Relaxed structures from a DFT study of these cases:
- the reaction HfBr* + F* + HBr(g) → HfBr2* + HF(g) at a top Hf atom (originally bonded to 5 F and 1 O) on amorphous HfO2 with 6.7 F per nm²
- the reaction HfBr2* + 2 F* → Hf vacancy + HfF2Br2(g) at a top Hf atom (originally bonded to 5 F and 1 O) on amorphous HfO2 with 6.7 F per nm²
- the reaction Hf* + 4 F* → Hf vacancy + HfF4(g) at a top Hf atom (originally bonded to 5 F and 1 O) on amorphous HfO2 with 6.7 F per nm²
- the reaction Hf* + 4 F* + 2 HBr(g) → Hf vacancy + HfF2Br2(g) + 2 HF(g) at a top Hf atom (originally bonded to 5 F and 1 O) on amorphous HfO2 with 6.7 F per nm²
- the reaction HfBr* + F* + SiBr4(g) → HfBr2* + SiFBr3(g) at a top Hf atom (originally bonded to 5 F and 1 O) on amorphous HfO2 with 6.7 F per nm²
- the reaction Hf* + 4 F* + 2 SiBr4(g) → Hf vacancy + HfF2Br2(g) + 2 SiFBr3(g) at a top Hf atom (originally bonded to 5 F and 1 O) on amorphous HfO2 with 6.7 F per nm²
- a top Hf atom (originally bonded to 5 F and 1 O) carrying 1 Br (the surface has 1 F fewer) on amorphous HfO2 with 6.7 F per nm²
- a top Hf atom (originally bonded to 5 F and 1 O) carrying 2 Br (the surface has 2 F fewer) on amorphous HfO2 with 6.7 F per nm²

They can include metastable forms and reference structures, such as a clean host or a free molecule. Learned potentials proposed many of the starting structures, and made any amorphous part.

A slab (Br2F6H6Hf28O55), relaxed in r2SCAN+rVV10 with the first 49 atoms held:
97
Lattice="11.0452 0 0 -0.3012 10.8186 0 0 0 32.5" pbc="T T F"
H 3.936 6.808 6
O 4.147 7.473 6.655
H 0.503 1.544 7.021
H 2.618 3.776 7.005
O 1.034 0.885 7.479
O 1.971 3.436 7.627
H 6.892 8.544 7.691
O 1.544 9.102 7.869
O 9.528 8.735 8.066
Hf 3.057 7.979 8.209
H 4.377 10.627 8.22
O 2.018 6.307 8.3
O 4.565 9.685 8.312
O 6.901 8.257 8.61
Hf -0.088 9.996 8.559
O 10.165 4.413 8.75
Hf 2.333 1.742 8.914
O 4.261 1.958 8.916
Hf 1.026 4.792 8.981
H 6.879 6.044 8.958
O 9.872 0.572 9.287
O 6.962 5.309 9.578
O 7.571 2.533 9.751
Hf 8.725 8.243 9.782
O 1.72 0.124 9.932
Hf 5.617 9.168 10.042
O 1.548 3.061 10.13
Hf 8.717 4.309 10.109
O 3.958 7.954 10.117
Hf 5.618 2.347 10.356
O 9.403 6.454 10.389
O 10.53 9.066 10.431
O 5.564 0.263 10.567
Hf 8.797 1.012 10.78
O 7.66 9.826 10.836
O 0.983 5.385 10.872
O 5.046 4.194 10.951
O 6.887 7.56 10.973
O 9.74 2.813 11.216
Hf 6.206 5.764 11.69
O 1.466 8.172 11.661
Hf 0.733 10.249 11.7
Hf -0.152 6.857 11.828
Hf 0.517 3.438 11.92
O 7.726 4.499 11.956
O 4.279 2.079 12.061
O 6.846 1.814 12.203
Hf 3.387 7.977 12.179
O 5.192 9.052 12.168
O 9.95 0.187 12.266
O 0.979 1.497 12.355
O 4.183 6.138 12.364
Hf 5.171 0.32 12.645
O 10.295 5.042 12.604
O 2.772 10.193 12.579
Hf 7.391 8.699 12.743
Hf 4.047 3.955 12.837
O 9.401 8.119 12.824
O 2.059 4.089 13.185
O 6.848 6.834 13.391
O 6.72 10.46 13.5
Hf 7.408 3.174 13.604
O 5.785 4.371 13.668
O 0.415 9.897 13.73
O 0.398 6.862 13.924
Hf 10.741 1.058 13.999
O -0.05 3.147 14.236
O 2.984 8.093 14.231
O 8.808 1.765 14.34
O 4.464 0.098 14.543
O 3.777 2.709 14.638
Hf 10.293 5.145 14.587
O 8.312 4.737 14.74
Hf 10.137 8.607 14.777
Hf 2.231 10.097 14.751
O 7.843 8.672 14.929
O 1.537 1.184 15.037
O 6.427 1.879 14.965
Hf 1.885 3.306 15.12
Hf 7.806 0.202 15.18
Hf 7.479 6.594 15.246
O 3.342 5.184 15.344
Hf 1.927 6.836 15.396
O 9.525 10.505 15.357
O 9.473 6.822 15.614
O 0.846 5.043 15.813
F 5.442 7.071 15.781
Hf 4.702 1.549 15.925
O 0.964 8.604 15.851
F 3.072 10.776 16.618
F 6.434 0.15 16.718
F 5.292 3.514 16.73
Hf 4.641 5.455 16.811
F 6.786 5.522 16.871
F 3.118 6.971 17.085
Br 2.62 2.78 17.646
Br 4.599 5.535 19.323

A slab (Br2F6H6Hf28O55), relaxed in r2SCAN+rVV10 with the first 49 atoms held:
97
Lattice="11.0452 0 0 -0.3012 10.8186 0 0 0 32.5" pbc="T T F"
H 3.936 6.808 6
O 4.147 7.473 6.655
H 0.503 1.544 7.021
H 2.618 3.776 7.005
O 1.034 0.885 7.479
O 1.971 3.436 7.627
H 6.892 8.544 7.691
O 1.544 9.102 7.869
O 9.528 8.735 8.066
Hf 3.057 7.979 8.209
H 4.377 10.627 8.22
O 2.018 6.307 8.3
O 4.565 9.685 8.312
O 6.901 8.257 8.61
Hf -0.088 9.996 8.559
O 10.165 4.413 8.75
Hf 2.333 1.742 8.914
O 4.261 1.958 8.916
Hf 1.026 4.792 8.981
H 6.879 6.044 8.958
O 9.872 0.572 9.287
O 6.962 5.309 9.578
O 7.571 2.533 9.751
Hf 8.725 8.243 9.782
O 1.72 0.124 9.932
Hf 5.617 9.168 10.042
O 1.548 3.061 10.13
Hf 8.717 4.309 10.109
O 3.958 7.954 10.117
Hf 5.618 2.347 10.356
O 9.403 6.454 10.389
O 10.53 9.066 10.431
O 5.564 0.263 10.567
Hf 8.797 1.012 10.78
O 7.66 9.826 10.836
O 0.983 5.385 10.872
O 5.046 4.194 10.951
O 6.887 7.56 10.973
O 9.74 2.813 11.216
Hf 6.206 5.764 11.69
O 1.466 8.172 11.661
Hf 0.733 10.249 11.7
Hf -0.152 6.857 11.828
Hf 0.517 3.438 11.92
O 7.726 4.499 11.956
O 4.279 2.079 12.061
O 6.846 1.814 12.203
Hf 3.387 7.977 12.179
O 5.192 9.052 12.168
O 9.954 0.184 12.264
O 4.183 6.138 12.345
O 0.985 1.498 12.36
Hf 5.165 0.315 12.639
O 10.292 5.049 12.6
O 2.765 10.204 12.568
Hf 7.392 8.707 12.745
Hf 4.059 3.968 12.84
O 9.404 8.114 12.801
O 2.065 4.045 13.19
O 6.802 6.851 13.439
O 6.719 10.467 13.484
Hf 7.43 3.169 13.591
O 5.809 4.352 13.605
O 0.423 9.914 13.736
O 0.368 6.883 13.943
Hf 10.749 1.066 14
O -0.076 3.154 14.207
O 2.969 8.125 14.226
O 8.82 1.737 14.325
O 4.473 0.027 14.542
Hf 10.26 5.15 14.58
O 3.824 2.751 14.758
O 8.297 4.709 14.775
Hf 10.122 8.596 14.765
Hf 2.223 10.08 14.758
O 6.457 1.874 14.947
O 7.895 8.713 14.871
O 1.523 1.238 15.092
Hf 1.875 3.31 15.101
Hf 7.852 0.158 15.164
O 3.397 5.349 15.171
Hf 7.398 6.563 15.277
Hf 1.919 6.825 15.392
O 9.564 10.509 15.376
O 9.4 6.817 15.612
O 0.829 5.034 15.76
Hf 4.802 1.466 15.911
O 0.989 8.635 15.852
F 6.22 5.077 16.283
F 3.347 0.112 16.66
F 6.493 0.155 16.716
Br 5.456 7.754 16.68
F 2.658 3.622 17.045
Hf 4.255 5.036 16.955
F 5.039 3.062 17.226
F 2.691 6.507 17.281
Br 4.566 5.334 19.446

A slab (Br2F6H6Hf28O55), relaxed in r2SCAN+rVV10 with the first 49 atoms held:
97
Lattice="11.0452 0 0 -0.3012 10.8186 0 0 0 32.5" pbc="T T F"
H 3.936 6.808 6
O 4.147 7.473 6.655
H 0.503 1.544 7.021
H 2.618 3.776 7.005
O 1.034 0.885 7.479
O 1.971 3.436 7.627
H 6.892 8.544 7.691
O 1.544 9.102 7.869
O 9.528 8.735 8.066
Hf 3.057 7.979 8.209
H 4.377 10.627 8.22
O 2.018 6.307 8.3
O 4.565 9.685 8.312
O 6.901 8.257 8.61
Hf -0.088 9.996 8.559
O 10.165 4.413 8.75
Hf 2.333 1.742 8.914
O 4.261 1.958 8.916
Hf 1.026 4.792 8.981
H 6.879 6.044 8.958
O 9.872 0.572 9.287
O 6.962 5.309 9.578
O 7.571 2.533 9.751
Hf 8.725 8.243 9.782
O 1.72 0.124 9.932
Hf 5.617 9.168 10.042
O 1.548 3.061 10.13
Hf 8.717 4.309 10.109
O 3.958 7.954 10.117
Hf 5.618 2.347 10.356
O 9.403 6.454 10.389
O 10.53 9.066 10.431
O 5.564 0.263 10.567
Hf 8.797 1.012 10.78
O 7.66 9.826 10.836
O 0.983 5.385 10.872
O 5.046 4.194 10.951
O 6.887 7.56 10.973
O 9.74 2.813 11.216
Hf 6.206 5.764 11.69
O 1.466 8.172 11.661
Hf 0.733 10.249 11.7
Hf -0.152 6.857 11.828
Hf 0.517 3.438 11.92
O 7.726 4.499 11.956
O 4.279 2.079 12.061
O 6.846 1.814 12.203
Hf 3.387 7.977 12.179
O 5.192 9.052 12.168
O 9.955 0.191 12.264
O 0.984 1.5 12.354
O 4.179 6.138 12.362
Hf 5.177 0.32 12.643
O 10.286 5.042 12.603
O 2.774 10.193 12.582
Hf 7.39 8.69 12.744
Hf 4.041 3.95 12.822
O 9.404 8.126 12.82
O 2.054 4.094 13.19
O 6.856 6.835 13.396
O 6.721 10.456 13.505
Hf 7.404 3.184 13.599
O 5.777 4.359 13.639
O 0.418 9.904 13.729
O 0.408 6.856 13.915
Hf 10.745 1.065 13.998
O -0.053 3.15 14.232
O 2.979 8.087 14.235
O 8.81 1.776 14.336
O 4.466 0.106 14.54
O 3.78 2.723 14.644
Hf 10.274 5.146 14.589
O 8.279 4.75 14.789
Hf 10.141 8.62 14.771
Hf 2.233 10.103 14.751
O 7.84 8.67 14.934
O 1.539 1.188 15.04
O 6.429 1.888 14.962
Hf 1.878 3.326 15.124
Hf 7.807 0.217 15.177
Hf 7.5 6.625 15.28
O 3.247 5.143 15.415
Hf 1.905 6.845 15.399
O 9.521 10.512 15.353
O 9.503 6.837 15.592
F 5.433 6.754 15.692
O 0.799 5.041 15.831
Hf 4.704 1.554 15.916
O 0.953 8.614 15.851
F 3.078 10.764 16.613
F 6.435 0.161 16.716
F 5.361 3.552 16.731
Hf 4.492 5.383 16.937
F 3.14 7.054 17.064
Br 2.675 2.741 17.647
Br 7.121 5.933 17.856
F 4.055 5.325 18.778

A slab (Br2F6H6Hf28O55), relaxed in r2SCAN+rVV10 with the first 49 atoms held:
97
Lattice="11.0452 0 0 -0.3012 10.8186 0 0 0 32.5" pbc="T T F"
H 3.936 6.808 6
O 4.147 7.473 6.655
H 0.503 1.544 7.021
H 2.618 3.776 7.005
O 1.034 0.885 7.479
O 1.971 3.436 7.627
H 6.892 8.544 7.691
O 1.544 9.102 7.869
O 9.528 8.735 8.066
Hf 3.057 7.979 8.209
H 4.377 10.627 8.22
O 2.018 6.307 8.3
O 4.565 9.685 8.312
O 6.901 8.257 8.61
Hf -0.088 9.996 8.559
O 10.165 4.413 8.75
Hf 2.333 1.742 8.914
O 4.261 1.958 8.916
Hf 1.026 4.792 8.981
H 6.879 6.044 8.958
O 9.872 0.572 9.287
O 6.962 5.309 9.578
O 7.571 2.533 9.751
Hf 8.725 8.243 9.782
O 1.72 0.124 9.932
Hf 5.617 9.168 10.042
O 1.548 3.061 10.13
Hf 8.717 4.309 10.109
O 3.958 7.954 10.117
Hf 5.618 2.347 10.356
O 9.403 6.454 10.389
O 10.53 9.066 10.431
O 5.564 0.263 10.567
Hf 8.797 1.012 10.78
O 7.66 9.826 10.836
O 0.983 5.385 10.872
O 5.046 4.194 10.951
O 6.887 7.56 10.973
O 9.74 2.813 11.216
Hf 6.206 5.764 11.69
O 1.466 8.172 11.661
Hf 0.733 10.249 11.7
Hf -0.152 6.857 11.828
Hf 0.517 3.438 11.92
O 7.726 4.499 11.956
O 4.279 2.079 12.061
O 6.846 1.814 12.203
Hf 3.387 7.977 12.179
O 5.192 9.052 12.168
O 9.947 0.195 12.265
O 0.983 1.503 12.356
O 4.183 6.137 12.365
Hf 5.184 0.323 12.649
O 10.292 5.044 12.599
O 2.766 10.186 12.576
Hf 7.392 8.69 12.742
Hf 4.043 3.95 12.825
O 9.401 8.117 12.819
O 2.062 4.108 13.209
O 6.848 6.829 13.394
O 6.728 10.454 13.489
Hf 7.401 3.174 13.603
O 5.774 4.369 13.668
O 0.406 9.913 13.722
O 0.401 6.857 13.932
Hf 10.736 1.065 13.999
O -0.055 3.15 14.223
O 2.97 8.088 14.24
O 8.802 1.772 14.349
O 4.447 0.093 14.534
Hf 10.284 5.145 14.584
O 3.776 2.747 14.656
O 8.302 4.735 14.744
Hf 2.217 10.084 14.747
Hf 10.135 8.614 14.776
O 6.404 1.845 14.911
O 7.833 8.672 14.931
O 1.527 1.199 15.05
Hf 1.875 3.304 15.133
Hf 7.8 0.2 15.173
Hf 7.48 6.596 15.254
Hf 1.915 6.828 15.415
O 9.517 10.51 15.353
O 3.332 5.264 15.495
O 9.474 6.825 15.612
O 0.825 5.027 15.814
F 5.473 7.011 15.82
O 0.926 8.632 15.824
Hf 4.696 1.535 15.915
F 3.061 10.779 16.613
F 6.426 0.169 16.716
F 5.413 3.438 16.705
Hf 4.74 5.358 16.903
F 6.872 5.533 16.941
Br 2.694 2.802 17.66
Br 3.018 7.319 17.794
F 4.778 5.099 18.787
